Relaxed structures from a DFT study of Al on Si's site in a stack of amorphous SiO2 between Ru(0001) electrodes with 1.1 more O per nm²

They can include metastable forms and reference structures, such as a clean host or a free molecule. Learned potentials proposed many of the starting structures, and made any amorphous part.

A periodic cell (AlO74Ru75Si35), relaxed in r2SCAN:
185
Lattice="9.7515 0 0 0.3751 9.7442 0 0.5397 -0.2174 29.5115" pbc="T T T"
Ru 2.235 1.259 0.015
Ru 0.353 3.226 0.02
Ru 3.036 3.89 0.035
Ru 8.292 5.128 0.024
Ru 3.738 6.407 0.037
Ru 9.408 0.565 0.074
Ru 7.516 2.582 0.051
Ru 5.662 4.515 0.063
Ru 1.197 5.82 0.066
Ru 6.417 7.077 0.079
Ru 9.048 7.762 0.083
Ru 1.906 8.433 0.108
Ru 4.542 8.988 0.069
Ru 7.165 9.675 0.091
Ru 1.145 0.194 2.118
Ru 3.765 0.826 2.077
Ru 6.398 1.484 2.072
Ru 9.035 2.12 2.109
Ru 1.904 2.779 2.056
Ru 4.519 3.423 2.074
Ru 7.151 4.08 2.087
Ru 9.778 4.721 2.109
Ru 2.656 5.367 2.134
Ru 5.279 6.023 2.1
Ru 7.9 6.674 2.115
Ru 0.74 7.301 2.149
Ru 3.419 7.959 2.134
Ru 6.04 8.621 2.123
Ru 8.662 9.271 2.126
Ru 2.29 1.281 4.244
Ru 4.909 1.911 4.213
Ru 7.532 2.563 4.241
Ru 0.422 3.211 4.24
Ru 5.661 4.513 4.244
Ru 4.538 9.063 4.245
Ru 6.779 -0.02 4.267
Ru 9.408 0.629 4.259
Ru 3.038 3.858 4.256
Ru 8.287 5.162 4.255
Ru 1.156 5.803 4.267
Ru 3.792 6.453 4.269
Ru 6.403 7.113 4.256
Ru 9.035 7.758 4.285
Ru 1.912 8.413 4.254
Ru 7.154 4.079 6.328
Ru 1.165 0.179 6.395
Ru 3.782 0.829 6.402
Ru 6.413 1.5 6.419
Ru 9.019 2.145 6.424
Ru 1.912 2.785 6.391
Ru 4.543 3.436 6.424
Ru 9.765 4.744 6.427
Ru 2.658 5.377 6.421
Ru 5.28 6.006 6.433
Ru 7.917 6.638 6.427
Ru 0.811 7.324 6.394
Ru 3.409 7.988 6.403
Ru 6.027 8.649 6.388
Ru 8.66 9.299 6.379
Ru 9.431 0.693 8.444
Ru 4.858 1.876 8.437
Ru 0.458 3.204 8.447
Ru 9.01 7.769 8.434
Ru 6.837 -0.033 8.497
Ru 2.285 1.28 8.455
Ru 7.56 2.478 8.518
Ru 3.052 3.866 8.463
Ru 5.565 4.535 8.527
Ru 1.153 5.836 8.476
Ru 3.799 6.448 8.466
Ru 6.432 7.191 8.464
Ru 1.929 8.421 8.454
Ru 4.48 9.066 8.456
Ru 8.327 5.216 8.583
O 7.121 4.02 9.66
O 7.666 8.238 9.982
Al 8.146 6.797 10.943
O 9.704 6.781 11.696
O 6.79 6.548 11.975
O 5.523 8.815 12.57
O 2.716 0.43 12.869
O 4.284 6.431 12.922
Si 5.718 7.211 12.945
O 1.848 5.483 13.096
Si 0.748 6.704 13.079
Si 4.24 0.093 13.436
O 1.574 8.06 13.421
Si 3.322 5.468 13.803
O 4.99 1.472 13.862
O 4.08 4.028 13.937
Si 2.434 9.224 14.075
O 9.383 6.621 14.261
O 6.229 7.143 14.479
O 0.442 2.593 14.687
O 7.974 4.295 14.677
O 3.958 8.907 14.654
Si 4.413 2.692 14.798
O 1.246 0.246 15.247
Si 8.689 5.675 15.336
O 2.997 6.015 15.303
O 3.022 2.172 15.401
Si 9.066 3.402 15.503
Si 1.499 1.798 15.648
O 5.421 2.944 16.049
O 9.787 4.76 16.133
Si 6.305 7.145 16.077
O 7.733 6.439 16.377
O 8.535 2.436 16.718
O 6.343 8.648 16.662
O 5.101 6.316 16.793
Si 3.469 6.439 16.771
O 3.076 7.973 17.145
O 1.236 2.234 17.2
Si 5.667 2.647 17.631
O 6.332 1.187 17.885
O 2.73 5.573 17.946
Si 9.584 2.517 17.992
Si 6.231 9.411 18.078
O 6.63 3.73 18.325
O 4.236 2.748 18.388
Si 3.416 8.565 18.616
O 4.705 9.51 18.588
O 9.24 3.953 18.689
O 2.18 9.448 19.101
O 9.624 1.45 19.213
O 7.053 8.593 19.196
Si 7.766 4.361 19.265
O 7.426 5.936 19.307
Si 2.843 5.913 19.55
O 3.732 7.287 19.595
Si 3.679 3.003 19.875
Si 1.235 0.939 19.956
O 2.299 2.168 20.074
Si 7.561 7.35 20.07
O 3.456 4.576 20.19
O 9.126 7.584 20.334
O 1.56 6.282 20.456
O 7.767 3.76 20.776
O 4.825 2.607 20.968
O 0.87 0.344 21.399
Si 10.08 6.786 21.359
O 6.798 7.233 21.506
O 9.392 5.465 22.004
Si 8.518 4.112 22.156
O 3.584 1.031 22.507
Si 4.665 2.237 22.521
O 10.303 7.836 22.576
O 9.441 2.889 22.709
Si 1.297 9.268 22.779
Si 6.708 7.854 22.992
O 7.761 9.114 23.091
O 5.977 1.606 23.218
O 5.238 8.488 23.209
O 7.358 4.326 23.256
O 2.713 8.694 23.297
O 4.156 3.505 23.407
Si 4.053 9.516 23.516
O 0.536 0.653 23.9
Si 6.945 0.613 24.047
Si 9.525 2.072 24.118
O 6.945 6.729 24.141
O 8.069 1.594 24.63
Si 7.081 5.174 24.594
Si 4.218 4.117 24.906
O 3.788 0.474 24.975
O 3.295 5.414 25.122
O 10.112 3.065 25.272
O 5.731 4.567 25.261
O 6.664 9.556 25.283
O 8.264 4.961 25.669
O 3.625 2.976 25.934
Si 9.635 4.309 26.246
O 0.963 5.527 26.227
Si 3.801 1.424 26.27
Si 2.493 6.031 26.395
O 2.702 7.661 26.351
Si 5.946 -0.182 26.847
O 5.249 1.316 27.077
O 2.703 0.628 27.206
O 5.03 8.584 27.27
Si 3.313 8.683 27.492
O 7.66 9.243 27.624
O 9.431 3.767 27.774
O 3.051 5.464 27.834
Ru 5.421 1.717 29.508

A periodic cell (AlO74Ru75Si35), relaxed in r2SCAN:
185
Lattice="9.7515 0 0 0.3751 9.7442 0 0.5397 -0.2174 29.5115" pbc="T T T"
Ru 9.436 0.457 0.001
Ru 6.443 6.966 0.003
Ru 9.073 7.652 0.009
Ru 1.932 8.333 0.037
Ru 7.196 9.568 0.017
Ru 1.177 0.082 2.049
Ru 3.801 0.719 2.012
Ru 6.426 1.373 2.005
Ru 9.064 2.011 2.033
Ru 1.93 2.673 1.997
Ru 4.554 3.309 2.008
Ru 7.178 3.966 2.028
Ru 9.808 4.607 2.034
Ru 5.313 5.913 2.02
Ru 7.923 6.566 2.038
Ru 2.687 5.255 2.054
Ru 0.772 7.192 2.071
Ru 3.449 7.851 2.06
Ru 6.07 8.506 2.052
Ru 8.694 9.157 2.05
Ru 9.441 0.514 4.177
Ru 2.328 1.162 4.174
Ru 4.947 1.797 4.167
Ru 7.564 2.443 4.181
Ru 0.443 3.097 4.184
Ru 3.068 3.74 4.177
Ru 5.691 4.395 4.18
Ru 8.323 5.043 4.174
Ru 1.19 5.688 4.177
Ru 3.827 6.344 4.18
Ru 6.438 6.988 4.198
Ru 9.073 7.644 4.199
Ru 1.94 8.293 4.177
Ru 4.569 8.954 4.176
Ru 7.188 9.601 4.19
Ru 1.193 0.06 6.316
Ru 3.821 0.714 6.324
Ru 6.438 1.366 6.346
Ru 9.068 2.015 6.323
Ru 1.938 2.664 6.325
Ru 4.567 3.304 6.338
Ru 7.19 3.96 6.322
Ru 9.818 4.611 6.32
Ru 2.694 5.261 6.34
Ru 5.3 5.898 6.317
Ru 7.948 6.535 6.313
Ru 0.842 7.205 6.306
Ru 3.441 7.862 6.327
Ru 6.055 8.515 6.324
Ru 8.701 9.172 6.311
Ru 9.052 7.694 8.345
Ru 9.473 0.532 8.367
Ru 2.318 1.158 8.379
Ru 4.939 1.81 8.379
Ru 7.554 2.417 8.379
Ru 0.473 3.089 8.377
Ru 3.062 3.739 8.378
Ru 5.665 4.358 8.384
Ru 8.302 5.018 8.397
Ru 1.236 5.696 8.383
Ru 3.812 6.35 8.378
Ru 6.468 7.054 8.37
Ru 1.952 8.305 8.378
Ru 4.519 8.94 8.383
Ru 7.226 9.559 8.415
O 7.688 7.951 9.884
O 8.074 5.166 10.245
Al 8.061 6.691 11.143
O 9.651 6.957 11.787
O 6.691 6.715 12.16
O 5.426 8.985 12.641
O 2.616 0.591 12.947
O 4.174 6.62 13.028
Si 5.607 7.397 13.075
O 1.765 5.625 13.193
Si 0.68 6.861 13.168
Si 4.149 0.271 13.498
O 1.515 8.203 13.535
O 4.913 1.649 13.886
Si 3.237 5.625 13.894
O 4.017 4.196 14.008
Si 2.361 9.384 14.168
O 9.305 6.773 14.344
O 6.1 7.345 14.611
O 0.396 2.744 14.749
O 7.917 4.43 14.736
O 3.892 9.101 14.738
Si 4.352 2.852 14.848
O 1.178 0.4 15.346
Si 8.623 5.81 15.406
O 2.92 6.151 15.401
O 2.969 2.325 15.466
Si 9.01 3.539 15.562
Si 1.447 1.955 15.721
O 5.382 3.064 16.087
O 9.722 4.897 16.201
Si 6.228 7.263 16.196
O 7.662 6.56 16.448
O 8.485 2.561 16.773
O 6.266 8.746 16.818
O 5.043 6.39 16.893
Si 3.417 6.555 16.863
O 3.082 8.103 17.227
O 1.189 2.397 17.271
Si 5.606 2.767 17.669
O 6.274 1.315 17.959
O 2.656 5.704 18.033
Si 9.529 2.65 18.051
Si 6.186 9.543 18.211
O 4.162 2.863 18.402
O 6.56 3.86 18.356
O 9.177 4.083 18.744
Si 3.381 8.688 18.707
O 4.295 -0.11 18.753
O 2.125 9.576 19.122
O 9.57 1.579 19.269
Si 7.693 4.497 19.287
O 7.364 6.074 19.292
O 7.045 8.753 19.325
Si 2.805 6.017 19.635
O 3.668 7.407 19.692
Si 3.633 3.104 19.902
Si 1.184 1.053 19.996
O 2.248 2.283 20.131
Si 7.535 7.447 20.116
O 3.45 4.678 20.241
O 9.105 7.634 20.383
O 1.532 6.335 20.566
O 7.675 3.905 20.802
O 4.802 2.675 20.957
O 0.824 0.41 21.421
Si 10.036 6.845 21.433
O 6.778 7.241 21.544
O 9.343 5.53 22.083
Si 8.459 4.179 22.177
O 3.603 1.032 22.456
Si 4.662 2.255 22.496
O 10.253 7.908 22.639
O 9.377 2.92 22.663
Si 1.274 9.328 22.796
Si 6.693 7.878 23.02
O 7.748 9.139 23.074
O 5.993 1.64 23.166
O 5.216 8.493 23.224
O 7.321 4.352 23.306
O 2.692 8.737 23.283
O 4.139 3.488 23.42
Si 4.043 9.541 23.492
O 0.544 0.723 23.913
Si 6.944 0.651 24.014
Si 9.502 2.128 24.083
O 6.935 6.77 24.183
O 8.06 1.628 24.618
Si 7.039 5.211 24.632
O 3.782 0.526 24.938
Si 4.182 4.123 24.905
O 3.215 5.395 25.057
O 6.27 -0.15 25.238
O 10.098 3.147 25.203
O 5.674 4.622 25.282
O 8.206 4.982 25.721
O 3.627 2.988 25.965
Si 9.612 4.344 26.219
O 0.908 5.589 26.207
Si 3.806 1.428 26.261
Si 2.455 6.046 26.336
O 2.696 7.67 26.275
Si 6.327 9.537 26.801
O 5.254 1.289 27.071
O 2.713 0.602 27.178
O 5.037 8.549 27.195
Si 3.326 8.654 27.433
O 7.674 9.184 27.546
O 9.463 3.722 27.72
O 3.038 5.458 27.751
Ru 5.448 1.611 29.444
Ru 2.8 0.942 29.467
Ru 8.086 2.251 29.499
Ru 0.923 2.91 29.463
Ru 3.61 3.56 29.483
Ru 6.233 4.189 29.502
Ru 8.854 4.808 29.467
Ru 1.771 5.498 29.504
Ru 4.305 6.083 29.474
Ru 5.108 8.667 29.509

A periodic cell (AlO74Ru75Si35), relaxed in r2SCAN:
185
Lattice="9.7515 0 0 0.3751 9.7442 0 0.5397 -0.2174 29.5115" pbc="T T T"
Ru 9.397 0.343 0.011
Ru 7.503 2.357 0.003
Ru 5.652 4.294 -0.001
Ru 1.198 5.604 -0.003
Ru 6.405 6.851 0.009
Ru 9.036 7.548 0.021
Ru 1.892 8.232 0.03
Ru 7.16 9.459 0.024
Ru 3.762 0.601 2.023
Ru 6.386 1.257 2.018
Ru 1.886 2.56 2.014
Ru 4.51 3.192 2.024
Ru 7.142 3.851 2.038
Ru 9.766 4.488 2.046
Ru 5.276 5.801 2.034
Ru 7.886 6.45 2.042
Ru 9.028 1.901 2.053
Ru 2.647 5.141 2.059
Ru 0.739 7.078 2.084
Ru 3.41 7.736 2.064
Ru 6.025 8.391 2.056
Ru 8.657 9.04 2.051
Ru 1.515 9.707 2.054
Ru 9.399 0.384 4.195
Ru 2.276 1.036 4.193
Ru 4.906 1.667 4.184
Ru 7.525 2.327 4.19
Ru 0.396 2.971 4.211
Ru 3.02 3.619 4.189
Ru 5.641 4.267 4.169
Ru 8.275 4.931 4.184
Ru 1.156 5.565 4.184
Ru 3.78 6.223 4.194
Ru 6.401 6.867 4.188
Ru 9.024 7.526 4.205
Ru 1.9 8.178 4.188
Ru 4.531 8.821 4.194
Ru 7.146 9.478 4.184
Ru 3.765 0.589 6.337
Ru 6.382 1.228 6.332
Ru 1.904 2.53 6.335
Ru 4.518 3.171 6.336
Ru 2.648 5.122 6.336
Ru 5.272 5.777 6.334
Ru 7.896 6.414 6.293
Ru 0.781 7.075 6.329
Ru 3.401 7.732 6.33
Ru 8.65 9.043 6.308
Ru 9.031 1.871 6.357
Ru 7.156 3.841 6.354
Ru 9.754 4.474 6.35
Ru 6.023 8.376 6.371
Ru 1.518 9.684 6.352
Ru 9.387 0.331 8.427
Ru 2.271 1.023 8.397
Ru 4.901 1.641 8.389
Ru 7.519 2.368 8.382
Ru 0.4 2.989 8.395
Ru 3.021 3.61 8.388
Ru 5.596 4.207 8.376
Ru 1.179 5.547 8.372
Ru 3.788 6.219 8.39
Ru 6.296 6.85 8.429
Ru 9.071 7.566 8.377
Ru 1.932 8.153 8.378
Ru 4.532 8.79 8.393
Ru 7.133 9.462 8.436
Ru 8.307 4.784 8.451
O 7.92 6.355 9.681
O 8.483 8.909 9.947
Al 8.281 7.483 11.067
O 9.837 7.168 11.732
O 6.9 7.248 12.037
O 5.418 9.266 12.579
O 2.597 0.797 13.001
O 4.388 6.795 12.98
Si 5.74 7.709 13.011
O 1.951 5.821 13.095
Si 0.819 7.006 13.135
Si 4.152 0.5 13.49
O 1.577 8.357 13.615
Si 3.403 5.832 13.839
O 4.932 1.859 13.878
O 4.168 4.407 14.008
O 9.405 6.807 14.249
Si 2.411 9.555 14.227
O 6.254 7.659 14.542
O 7.928 4.549 14.745
O 3.965 9.291 14.736
O 10.133 2.842 14.758
Si 4.396 3.05 14.858
O 3.012 6.355 15.332
O 1.264 0.558 15.432
O 2.97 2.591 15.432
Si 8.692 5.924 15.36
Si 9.008 3.649 15.577
Si 1.481 2.135 15.74
O 5.411 3.175 16.114
Si 6.336 7.472 16.128
O 9.753 5.004 16.192
O 7.762 6.751 16.368
O 8.498 2.681 16.797
O 5.148 6.564 16.773
Si 3.522 6.709 16.806
O 6.361 8.911 16.84
O 3.16 8.239 17.205
O 1.217 2.578 17.287
Si 5.625 2.875 17.695
O 6.325 1.446 18.018
O 2.79 5.82 17.967
Si 9.55 2.784 18.069
Si 5.862 -0.073 18.25
O 4.174 2.94 18.415
O 6.556 3.995 18.359
Si 3.421 8.814 18.695
O 4.337 0.01 18.761
O 9.181 4.214 18.756
O 1.785 -0.032 19.072
O 9.598 1.699 19.274
Si 7.692 4.616 19.293
O 7.353 6.19 19.276
O 7.061 8.869 19.38
Si 2.858 6.119 19.582
O 3.687 7.528 19.679
Si 3.654 3.201 19.915
Si 1.211 1.155 19.991
Si 7.548 7.539 20.132
O 2.262 2.392 20.155
O 3.495 4.785 20.212
O 9.124 7.699 20.362
O 1.547 6.405 20.475
O 7.666 4.002 20.796
O 4.811 2.761 20.976
O 0.862 0.455 21.39
Si 10.069 6.892 21.386
O 6.813 7.287 21.563
O 9.395 5.569 22.042
Si 8.478 4.239 22.164
O 3.645 1.036 22.422
Si 4.673 2.283 22.5
O 9.374 2.958 22.637
O 10.284 7.949 22.597
Si 1.296 9.372 22.767
Si 6.714 7.91 23.045
O 7.766 9.174 23.096
O 6.013 1.678 23.163
O 5.23 8.508 23.242
O 7.351 4.412 23.302
O 2.705 8.775 23.272
O 4.114 3.478 23.446
Si 4.061 9.566 23.486
O 0.549 0.765 23.879
Si 6.953 0.69 24.026
Si 9.507 2.168 24.06
O 6.952 6.803 24.21
O 8.074 1.667 24.619
Si 7.041 5.237 24.644
O 3.784 0.566 24.925
Si 4.172 4.123 24.927
O 3.188 5.381 25.071
O 6.27 -0.105 25.247
O 10.108 3.185 25.175
O 5.665 4.642 25.265
O 8.187 4.978 25.745
O 3.645 2.989 26.004
Si 9.602 4.345 26.227
O 0.878 5.606 26.22
Si 3.799 1.421 26.279
Si 2.43 6.04 26.347
O 2.675 7.661 26.279
Si 6.314 9.513 26.807
O 5.235 1.257 27.107
O 2.7 0.575 27.173
O 5.024 8.516 27.169
Si 3.319 8.631 27.44
O 7.658 9.144 27.547
O 9.469 3.686 27.709
O 3.007 5.439 27.755
Ru 2.766 0.841 29.481
Ru 5.415 1.502 29.462
Ru 0.894 2.815 29.474
Ru 3.572 3.444 29.502
Ru 8.816 4.691 29.475
Ru 4.273 5.973 29.482
Ru 5.075 8.56 29.507

A periodic cell (AlO74Ru75Si35), relaxed in r2SCAN:
185
Lattice="9.7515 0 0 0.3751 9.7442 0 0.5397 -0.2174 29.5115" pbc="T T T"
Ru 9.544 0.47 0.01
Ru 5.801 4.424 -0.003
Ru 1.34 5.728 0.005
Ru 6.555 6.983 0.01
Ru 9.179 7.667 0.019
Ru 4.672 8.899 0.005
Ru 7.299 9.587 0.008
Ru 2.038 8.342 0.061
Ru 3.915 0.734 2.018
Ru 6.538 1.387 2.006
Ru 9.174 2.026 2.045
Ru 2.042 2.69 2.005
Ru 4.666 3.325 2.017
Ru 7.292 3.983 2.039
Ru 9.917 4.62 2.046
Ru 5.425 5.93 2.03
Ru 1.287 0.099 2.065
Ru 2.801 5.272 2.063
Ru 8.034 6.583 2.05
Ru 0.881 7.206 2.09
Ru 3.564 7.866 2.074
Ru 6.184 8.521 2.055
Ru 8.805 9.174 2.054
Ru 9.559 0.527 4.187
Ru 2.447 1.181 4.184
Ru 5.063 1.816 4.175
Ru 7.68 2.455 4.185
Ru 0.563 3.111 4.186
Ru 3.188 3.757 4.188
Ru 5.802 4.411 4.194
Ru 8.441 5.06 4.189
Ru 1.311 5.707 4.18
Ru 3.944 6.364 4.193
Ru 6.551 7.009 4.214
Ru 9.19 7.668 4.208
Ru 2.06 8.31 4.189
Ru 4.686 8.967 4.182
Ru 7.305 9.615 4.198
Ru 1.321 0.078 6.32
Ru 3.946 0.73 6.348
Ru 6.553 1.381 6.338
Ru 9.191 2.034 6.331
Ru 2.063 2.68 6.335
Ru 7.319 3.965 6.327
Ru 9.964 4.622 6.315
Ru 2.817 5.277 6.348
Ru 5.428 5.91 6.338
Ru 8.076 6.566 6.308
Ru 0.954 7.217 6.322
Ru 3.574 7.876 6.344
Ru 6.181 8.537 6.341
Ru 8.821 9.185 6.33
Ru 4.688 3.322 6.356
Ru 9.603 0.554 8.369
Ru 2.448 1.162 8.392
Ru 5.067 1.824 8.39
Ru 7.694 2.404 8.38
Ru 0.57 3.135 8.381
Ru 3.169 3.753 8.391
Ru 5.871 4.423 8.426
Ru 8.43 4.995 8.382
Ru 1.343 5.717 8.389
Ru 3.903 6.363 8.39
Ru 6.603 7.004 8.413
Ru 9.195 7.719 8.383
Ru 2.072 8.315 8.383
Ru 4.651 8.967 8.394
Ru 7.355 9.587 8.427
O 7.23 5.456 9.936
O 7.794 8.093 9.9
Al 7.833 6.725 11.078
O 9.447 6.654 11.708
O 6.558 6.812 12.186
O 5.184 9.008 12.553
O 2.381 0.615 12.85
O 4.055 6.585 13.042
Si 0.507 6.766 13.077
Si 5.431 7.456 13.07
O 1.642 5.587 13.171
O 1.278 8.186 13.318
Si 3.905 0.281 13.42
O 4.699 1.63 13.852
Si 3.093 5.616 13.908
Si 2.105 9.356 14.018
O 3.851 4.183 14.076
O 9.171 6.739 14.29
O 5.936 7.509 14.6
O 3.624 9.065 14.615
O 9.969 2.732 14.731
O 7.752 4.417 14.724
Si 4.171 2.806 14.865
O 0.933 0.353 15.22
O 2.785 2.245 15.447
Si 8.476 5.8 15.368
O 2.74 6.2 15.386
Si 8.842 3.527 15.559
Si 1.252 1.884 15.667
O 5.224 2.984 16.092
O 9.558 4.887 16.187
Si 6.088 7.306 16.17
O 7.52 6.587 16.381
O 8.317 2.544 16.766
O 4.913 6.385 16.818
Si 3.29 6.582 16.837
O 6.127 8.752 16.87
O 1.01 2.29 17.231
O 3.005 8.133 17.224
Si 5.483 2.752 17.682
O 6.172 1.317 18.012
Si 9.375 2.594 18.039
O 2.545 5.724 18.012
Si 6.073 9.547 18.262
O 4.035 2.85 18.404
O 6.424 3.87 18.36
O 9.052 4.038 18.724
Si 3.28 8.694 18.718
O 4.184 -0.093 18.809
O 2.007 9.566 19.116
O 9.441 1.549 19.28
Si 7.585 4.486 19.283
O 7.298 6.074 19.279
O 6.935 8.747 19.364
Si 2.702 6.018 19.617
O 3.572 7.401 19.685
Si 3.514 3.096 19.906
Si 1.069 1.041 19.998
O 2.126 2.277 20.127
Si 7.445 7.435 20.132
O 3.333 4.674 20.224
O 9.008 7.655 20.41
O 1.426 6.341 20.537
O 7.584 3.918 20.809
O 4.694 2.679 20.953
O 0.747 0.393 21.427
Si 9.956 6.855 21.437
O 6.691 7.2 21.556
O 9.268 5.537 22.083
Si 8.398 4.178 22.174
O 3.539 1.036 22.477
Si 4.61 2.25 22.494
O 9.335 2.923 22.636
O 10.211 7.899 22.65
Si 1.224 9.324 22.808
Si 6.636 7.862 23.025
O 7.701 9.118 23.044
O 5.954 1.613 23.116
O 5.165 8.489 23.234
O 7.291 4.338 23.334
O 2.643 8.741 23.305
O 4.138 3.485 23.439
Si 3.997 9.541 23.51
O 0.503 0.732 23.914
Si 6.911 0.64 23.979
Si 9.461 2.14 24.065
O 6.893 6.764 24.194
O 8.014 1.635 24.58
Si 7.026 5.211 24.657
Si 4.182 4.121 24.925
O 3.77 0.528 24.95
O 3.224 5.4 25.059
O 6.267 -0.163 25.22
O 10.058 3.161 25.181
O 5.673 4.608 25.32
O 8.21 5.011 25.735
O 3.618 2.989 25.982
Si 9.616 4.356 26.222
O 0.928 5.59 26.218
Si 3.827 1.432 26.273
Si 2.477 6.052 26.346
O 2.73 7.677 26.287
Si 5.99 -0.193 26.793
O 5.291 1.304 27.05
O 2.758 0.6 27.21
O 5.087 8.555 27.204
Si 3.379 8.648 27.446
O 7.721 9.224 27.532
O 9.494 3.722 27.721
O 3.085 5.468 27.75
Ru 2.907 0.954 29.483
Ru 5.553 1.629 29.453
Ru 8.199 2.272 29.501
Ru 1.035 2.927 29.474
Ru 3.72 3.573 29.493
Ru 8.96 4.822 29.479
Ru 4.412 6.097 29.483

A periodic cell (AlO74Ru75Si35), relaxed in r2SCAN:
185
Lattice="9.7515 0 0 0.3751 9.7442 0 0.5397 -0.2174 29.5115" pbc="T T T"
Ru 9.35 0.451 0.017
Ru 7.458 2.465 0.004
Ru 5.606 4.401 0.004
Ru 1.145 5.711 0.004
Ru 6.357 6.96 0.022
Ru 8.991 7.648 0.028
Ru 1.847 8.331 0.045
Ru 4.486 8.877 0.013
Ru 7.113 9.56 0.042
Ru 3.711 0.711 2.026
Ru 6.336 1.366 2.022
Ru 1.842 2.667 2.012
Ru 4.461 3.305 2.019
Ru 7.09 3.962 2.043
Ru 5.225 5.907 2.042
Ru 1.087 0.075 2.06
Ru 8.977 2.007 2.051
Ru 9.719 4.604 2.053
Ru 2.596 5.25 2.073
Ru 7.835 6.559 2.057
Ru 0.684 7.185 2.089
Ru 3.361 7.845 2.077
Ru 5.98 8.498 2.072
Ru 8.607 9.151 2.07
Ru 9.351 0.503 4.191
Ru 2.232 1.157 4.187
Ru 4.85 1.791 4.177
Ru 7.474 2.438 4.186
Ru 0.354 3.087 4.2
Ru 2.97 3.74 4.196
Ru 5.592 4.393 4.184
Ru 8.224 5.036 4.199
Ru 1.103 5.683 4.203
Ru 3.727 6.334 4.204
Ru 6.337 6.986 4.212
Ru 8.979 7.642 4.224
Ru 1.846 8.293 4.194
Ru 4.474 8.947 4.194
Ru 7.093 9.594 4.204
Ru 1.091 0.046 6.34
Ru 3.725 0.711 6.338
Ru 6.343 1.363 6.346
Ru 8.969 2.005 6.342
Ru 1.847 2.659 6.338
Ru 7.068 3.939 6.317
Ru 9.71 4.593 6.339
Ru 7.834 6.537 6.318
Ru 0.745 7.191 6.329
Ru 3.342 7.853 6.341
Ru 5.965 8.507 6.346
Ru 8.594 9.17 6.335
Ru 4.464 3.301 6.354
Ru 2.593 5.253 6.372
Ru 5.214 5.892 6.359
Ru 9.371 0.514 8.38
Ru 2.234 1.146 8.391
Ru 4.849 1.799 8.392
Ru 7.485 2.461 8.387
Ru 0.35 3.045 8.39
Ru 2.978 3.734 8.404
Ru 5.575 4.37 8.395
Ru 8.239 4.988 8.405
Ru 1.04 5.683 8.43
Ru 3.737 6.344 8.402
Ru 6.338 7.047 8.424
Ru 8.971 7.632 8.393
Ru 1.867 8.317 8.398
Ru 4.423 8.936 8.395
Ru 7.109 9.565 8.425
O 9.124 5.96 9.928
O 7.583 8.132 9.912
Al 8.366 7.064 11.156
O 9.856 7.45 11.956
O 6.976 6.716 12.124
O 5.669 8.968 12.714
O 4.392 6.625 12.965
O 2.819 0.507 13.085
O 1.93 5.732 13.118
Si 5.852 7.354 13.053
Si 0.866 6.99 13.276
Si 4.382 0.242 13.576
Si 3.416 5.637 13.808
O 5.092 1.664 13.903
O 4.191 4.196 13.871
O 1.752 8.17 13.924
O 9.427 6.714 14.349
Si 2.637 9.385 14.4
O 6.296 7.216 14.599
O 8.038 4.374 14.724
O 0.514 2.664 14.759
Si 4.508 2.904 14.802
O 4.2 9.126 14.89
O 3.106 2.468 15.442
Si 8.747 5.75 15.405
O 3.128 6.055 15.354
Si 9.127 3.48 15.549
O 1.474 0.441 15.558
Si 1.623 2.03 15.784
O 5.503 3.132 16.067
O 9.86 4.836 16.174
Si 6.387 7.219 16.195
O 7.794 6.469 16.477
O 8.609 2.543 16.79
Si 3.531 6.507 16.829
O 6.499 8.719 16.77
O 5.161 6.434 16.92
O 3.081 8.036 17.159
O 1.332 2.531 17.308
Si 5.698 2.775 17.643
O 6.346 1.31 17.901
O 2.773 5.65 17.996
Si 9.645 2.718 18.062
Si 6.278 9.529 18.141
O 6.656 3.852 18.339
O 4.263 2.868 18.397
Si 3.422 8.677 18.609
O 4.727 9.598 18.566
O 9.252 4.144 18.744
O 1.83 -0.133 19.043
O 9.676 1.63 19.263
Si 7.756 4.516 19.285
O 7.371 6.081 19.304
O 7.058 8.767 19.335
Si 2.873 6.011 19.594
O 3.704 7.423 19.632
Si 3.729 3.119 19.895
Si 1.284 1.065 19.965
O 2.352 2.286 20.125
Si 7.564 7.459 20.115
O 3.535 4.693 20.233
O 9.143 7.625 20.342
O 1.577 6.323 20.501
O 7.735 3.898 20.787
O 4.878 2.687 20.971
O 0.921 0.393 21.375
Si 10.087 6.835 21.383
O 6.832 7.259 21.555
O 9.4 5.525 22.052
Si 8.501 4.184 22.169
O 3.655 1.024 22.444
Si 4.699 2.259 22.505
O 10.302 7.905 22.583
O 9.402 2.924 22.678
Si 1.32 9.324 22.759
Si 6.729 7.882 23.036
O 7.78 9.145 23.111
O 6.021 1.655 23.202
O 5.25 8.492 23.236
O 7.344 4.373 23.277
O 2.727 8.733 23.276
O 4.137 3.482 23.419
Si 4.075 9.541 23.491
O 0.561 0.714 23.871
Si 6.963 0.654 24.048
Si 9.527 2.116 24.088
O 6.96 6.768 24.195
O 8.093 1.619 24.645
Si 7.051 5.202 24.62
O 3.783 0.531 24.936
Si 4.182 4.119 24.905
O 3.221 5.394 25.076
O 10.125 3.121 25.221
O 6.267 -0.138 25.265
O 5.681 4.612 25.26
O 8.209 4.945 25.71
O 3.622 2.988 25.965
Si 9.61 4.316 26.227
O 0.897 5.567 26.208
Si 3.781 1.426 26.265
Si 2.439 6.033 26.349
O 2.662 7.659 26.293
Si 6.289 9.529 26.821
O 5.217 1.281 27.095
O 2.671 0.603 27.165
O 4.991 8.547 27.201
Si 3.28 8.658 27.443
O 7.627 9.159 27.574
O 9.433 3.713 27.732
O 2.998 5.443 27.774
Ru 2.716 0.938 29.479
Ru 5.364 1.605 29.459
Ru 0.836 2.904 29.48
Ru 3.524 3.558 29.496
Ru 8.776 4.802 29.482
Ru 4.225 6.078 29.493
